Relaxed surfaces of NaWO4F8VRb4 (Cm)

Miller indices refer to the conventional cell with roughly a = 10.2 Å, b = 5.9 Å, c = 10.2 Å, beta = 90.3°. A slab's termination, or an adsorbate's site, needn't be the most stable one. Unless it was free, the lattice is the bulk crystal's, which may come from another functional.

A (100) slab (24 F, 3 Na, 12 O, 12 Rb, 3 V and 3 W atoms), relaxed in r2SCAN+rVV10 with the first 19 atoms held:
57
Lattice="5.9865 0 0 0 10.1425 0 0 0 29.4486" pbc="T T F"
Rb 2.993 8.503 13.017
Rb 2.993 4.216 13.235
F 0 8.547 13.207
F 0 3.839 13.324
O 1.292 6.408 14.045
O 4.694 6.408 14.045
F 1.285 1.659 14.056
F 4.702 1.659 14.056
V 0 7.213 14.643
Na 0 10.116 14.677
W 0 2.99 15.008
F 1.33 8.657 15.486
F 4.656 8.657 15.486
O 1.359 3.773 15.74
O 4.627 3.773 15.74
F 0 1.508 16.302
Rb 2.993 0.981 16.377
Rb 2.993 6.415 16.431
F 0 6.553 16.376
F 2.993 8.111 8.07
Rb 0 8.201 8.196
F 2.993 3.441 8.301
Rb 0 3.79 8.327
O 1.682 5.995 8.939
O 4.305 5.995 8.939
F 1.666 1.321 9.057
F 4.32 1.321 9.057
V 2.993 6.807 9.49
Na 2.993 9.756 9.459
W 2.993 2.612 9.997
F 1.667 8.294 10.337
F 4.319 8.294 10.337
O 1.637 3.41 10.724
O 4.35 3.41 10.724
F 2.993 1.111 11.25
F 2.993 6.212 11.25
Rb 0 0.73 11.418
Rb 0 6.09 11.402
Rb 0 8.823 18.066
Rb 0 4.526 18.325
F 2.993 8.93 18.276
F 2.993 4.178 18.414
O 1.703 6.763 19.083
O 4.283 6.763 19.083
F 1.71 2.023 19.167
F 4.276 2.023 19.167
V 2.993 7.565 19.703
Na 2.993 0.327 19.824
W 2.993 3.382 20.134
F 1.599 9.008 20.497
F 4.387 9.008 20.497
O 1.622 4.183 20.813
O 4.364 4.183 20.813
Rb 0 1.084 21.201
F 2.993 1.909 21.418
Rb 0 6.712 21.407
F 2.993 6.946 21.413
